Relaxed structures from a DFT study of these cases:
- Ru (P63/mmc)
- pseudomorphic Ru on Os(0001)

They can include metastable forms and reference structures, such as a clean host or a free molecule. Learned potentials proposed many of the starting structures, and made any amorphous part.

Whole layers (Os8Ru), relaxed in r2SCAN+rVV10 with the first 2 atoms held:
9
Lattice="2.7307 0 0 1.3654 2.3649 0 0 0 37.1" pbc="T T F"
Os 0 0 2
Os 2.731 1.577 4.155
Os 0 0 6.293
Os 2.731 1.577 8.471
Os 0 0 10.614
Os 2.731 1.577 12.756
Os 0 0 14.931
Os 2.731 1.577 17.079
Ru 0 0 19.131

Whole layers (Os8Ru), relaxed in r2SCAN+rVV10 with the first 2 atoms held:
9
Lattice="2.7307 0 0 1.3654 2.3649 0 0 0 37.1" pbc="T T F"
Os 0 0 2
Os 2.731 1.577 4.155
Os 0 0 6.293
Os 2.731 1.576 8.465
Os 1.365 2.365 10.618
Os 2.731 1.576 12.761
Os 1.365 2.364 14.907
Os 2.731 1.576 17.107
Ru 1.365 0.788 19.194

Whole layers (Os8Ru), relaxed in PBEsol with the first 2 atoms held:
9
Lattice="2.7284 0 0 1.3642 2.3629 0 0 0 37.0688" pbc="T T F"
Os 0 0 1.998
Os 2.728 1.575 4.151
Os 0 0 6.29
Os 2.728 1.575 8.468
Os 0 0 10.611
Os 2.728 1.575 12.753
Os 0 0 14.929
Os 2.728 1.575 17.078
Ru 0 0 19.125

Whole layers (Os8Ru), relaxed in rev-vdW-DF2 with the first 2 atoms held:
9
Lattice="2.7462 0 0 1.3731 2.3783 0 0 0 37.3107" pbc="T T F"
Os 0 0 2.011
Os 2.746 1.585 4.178
Os 0 0 6.33
Os 2.746 1.585 8.521
Os 0 0 10.678
Os 2.746 1.585 12.833
Os 0 0 15.022
Os 2.746 1.585 17.184
Ru 0 0 19.246

Whole layers (Os8Ru), relaxed in RPBE with the first 2 atoms held:
9
Lattice="2.7636 0 0 1.3818 2.3934 0 0 0 37.5471" pbc="T T F"
Os 0 0 2.024
Os 2.764 1.596 4.205
Os 0 0 6.369
Os 2.764 1.596 8.573
Os 0 0 10.742
Os 2.764 1.596 12.91
Os 0 0 15.113
Os 2.764 1.596 17.287
Ru 0 0 19.363

Whole layers (Os8Ru2), relaxed in r2SCAN+rVV10 with the first 2 atoms held:
10
Lattice="2.7307 0 0 1.3654 2.3649 0 0 0 37.1" pbc="T T F"
Os 0 0 2
Os 2.731 1.577 4.155
Os 2.73 0.001 6.298
Os 2.73 1.578 8.467
Os 2.729 0.003 10.618
Os 2.729 1.58 12.769
Os 2.729 0.004 14.925
Os 2.728 1.581 17.059
Ru 2.728 0.005 19.249
Ru 1.363 0.794 21.32

Whole layers (Os8Ru2), relaxed in r2SCAN+rVV10 with the first 2 atoms held:
10
Lattice="2.7307 0 0 1.3654 2.3649 0 0 0 37.1" pbc="T T F"
Os 0 0 2
Os 2.731 1.577 4.155
Os 0.001 0.001 6.296
Os 2.732 1.579 8.468
Os 0.002 0.003 10.621
Os 2.734 1.581 12.764
Os 0.004 0.005 14.921
Os 2.735 1.582 17.078
Ru 0.004 0.006 19.218
Ru 2.735 1.583 21.252

Whole layers (Os8Ru2), relaxed in PBEsol with the first 2 atoms held:
10
Lattice="2.7284 0 0 1.3642 2.3629 0 0 0 37.0688" pbc="T T F"
Os 0 0 1.998
Os 2.728 1.575 4.151
Os 0.001 0.001 6.292
Os 2.729 1.577 8.463
Os 0.001 0.002 10.617
Os 2.73 1.578 12.759
Os 0.002 0.003 14.916
Os 2.731 1.579 17.074
Ru 0.002 0.003 19.21
Ru 2.731 1.579 21.24

Whole layers (Os8Ru2), relaxed in rev-vdW-DF2 with the first 2 atoms held:
10
Lattice="2.7462 0 0 1.3731 2.3783 0 0 0 37.3107" pbc="T T F"
Os 0 0 2.011
Os 2.746 1.585 4.178
Os 0 0 6.332
Os 2.747 1.586 8.517
Os 0.001 0.001 10.684
Os 2.747 1.586 12.839
Os 0.001 0.001 15.01
Os 2.747 1.586 17.18
Ru 0 0 19.332
Ru 2.746 1.586 21.377

Whole layers (Os8Ru2), relaxed in RPBE with the first 2 atoms held:
10
Lattice="2.7636 0 0 1.3818 2.3934 0 0 0 37.5471" pbc="T T F"
Os 0 0 2.024
Os 2.764 1.596 4.205
Os 0 0 6.371
Os 2.763 1.595 8.569
Os 1.381 2.393 10.748
Os 2.763 1.595 12.917
Os 1.381 2.393 15.101
Os 2.763 1.595 17.283
Ru 1.381 2.393 19.452
Ru 2.763 1.595 21.517

Whole layers (Os8Ru3), relaxed in r2SCAN+rVV10 with the first 2 atoms held:
11
Lattice="2.7307 0 0 1.3654 2.3649 0 0 0 37.1" pbc="T T F"
Os 0 0 2
Os 2.731 1.577 4.155
Os 1.365 2.365 6.296
Os 2.73 1.576 8.466
Os 1.365 2.364 10.618
Os 2.73 1.575 12.767
Os 1.364 2.363 14.922
Os 2.729 1.574 17.068
Ru 4.094 2.362 19.21
Ru 2.729 1.574 21.339
Ru 4.094 2.362 23.363

Whole layers (Os8Ru3), relaxed in r2SCAN+rVV10 with the first 2 atoms held:
11
Lattice="2.7307 0 0 1.3654 2.3649 0 0 0 37.1" pbc="T T F"
Os 0 0 2
Os 2.731 1.577 4.155
Os 1.365 2.364 6.295
Os 2.73 1.576 8.469
Os 1.365 2.364 10.616
Os 2.73 1.575 12.762
Os 1.364 2.363 14.927
Os 2.73 1.574 17.069
Ru 1.364 2.363 19.183
Ru 2.729 1.573 21.374
Ru 1.364 0.785 23.425

Whole layers (Os8Ru3), relaxed in PBEsol with the first 2 atoms held:
11
Lattice="2.7284 0 0 1.3642 2.3629 0 0 0 37.0688" pbc="T T F"
Os 0 0 1.998
Os 2.728 1.575 4.151
Os 1.364 2.362 6.292
Os 2.727 1.574 8.463
Os 4.091 2.36 10.614
Os 2.726 1.572 12.764
Os 4.09 2.359 14.919
Os 2.725 1.571 17.065
Ru 4.089 2.358 19.205
Ru 2.725 1.57 21.328
Ru 4.089 2.357 23.348

Whole layers (Os8Ru3), relaxed in rev-vdW-DF2 with the first 2 atoms held:
11
Lattice="2.7462 0 0 1.3731 2.3783 0 0 0 37.3107" pbc="T T F"
Os 0 0 2.011
Os 2.746 1.585 4.178
Os 0 0 6.332
Os 2.746 1.585 8.515
Os 1.373 2.378 10.68
Os 2.746 1.585 12.843
Os 1.372 2.377 15.012
Os 2.745 1.584 17.171
Ru 1.372 2.377 19.325
Ru 2.745 1.584 21.463
Ru 1.372 2.377 23.499

Whole layers (Os8Ru3), relaxed in RPBE with the first 2 atoms held:
11
Lattice="2.7636 0 0 1.3818 2.3934 0 0 0 37.5471" pbc="T T F"
Os 0 0 2.024
Os 2.764 1.596 4.205
Os 1.381 2.393 6.371
Os 2.763 1.595 8.568
Os 1.381 2.392 10.745
Os 2.762 1.594 12.921
Os 4.144 2.391 15.103
Os 2.762 1.593 17.273
Ru 4.144 2.391 19.444
Ru 2.762 1.593 21.606
Ru 4.143 2.391 23.659

Whole layers (Os8Ru), relaxed in r2SCAN+rVV10 with the first 2 atoms held:
9
Lattice="2.7307 0 0 1.3654 2.3649 0 0 0 37.1" pbc="T T F"
Os 0 0 2
Os 2.731 1.577 4.155
Os 1.366 2.365 6.293
Os 2.732 1.576 8.471
Os 1.367 2.364 10.616
Os 2.733 1.576 12.758
Os 1.367 2.364 14.924
Ru 2.733 1.575 17.069
Os 1.368 2.364 19.126

Whole layers (Os8Ru), relaxed in r2SCAN+rVV10 with the first 2 atoms held:
9
Lattice="2.7307 0 0 1.3654 2.3649 0 0 0 37.1" pbc="T T F"
Os 0 0 2
Os 2.731 1.577 4.155
Os 2.731 0.001 6.292
Os 2.731 1.578 8.462
Os 2.731 0.002 10.618
Os 2.731 1.579 12.76
Os 2.731 0.003 14.896
Ru 2.731 1.58 17.098
Os 1.365 0.791 19.188

Whole layers (Os8Ru), relaxed in PBEsol with the first 2 atoms held:
9
Lattice="2.7284 0 0 1.3642 2.3629 0 0 0 37.0688" pbc="T T F"
Os 0 0 1.998
Os 2.728 1.575 4.151
Os 1.365 2.362 6.29
Os 2.73 1.574 8.468
Os 1.366 2.362 10.613
Os 2.731 1.574 12.756
Os 1.367 2.361 14.922
Ru 2.732 1.573 17.064
Os 1.368 2.361 19.12

Whole layers (Os8Ru), relaxed in rev-vdW-DF2 with the first 2 atoms held:
9
Lattice="2.7462 0 0 1.3731 2.3783 0 0 0 37.3107" pbc="T T F"
Os 0 0 2.011
Os 2.746 1.585 4.178
Os 0 0 6.33
Os 2.747 1.585 8.521
Os 1.374 2.378 10.68
Os 2.747 1.585 12.835
Os 1.374 2.378 15.015
Ru 2.747 1.585 17.17
Os 1.375 2.377 19.241

Whole layers (Os8Ru), relaxed in RPBE with the first 2 atoms held:
9
Lattice="2.7636 0 0 1.3818 2.3934 0 0 0 37.5471" pbc="T T F"
Os 0 0 2.024
Os 2.764 1.596 4.205
Os 1.383 2.393 6.368
Os 2.765 1.595 8.573
Os 1.384 2.392 10.745
Os 2.766 1.594 12.913
Os 1.385 2.392 15.105
Ru 2.767 1.594 17.279
Os 1.385 2.392 19.363
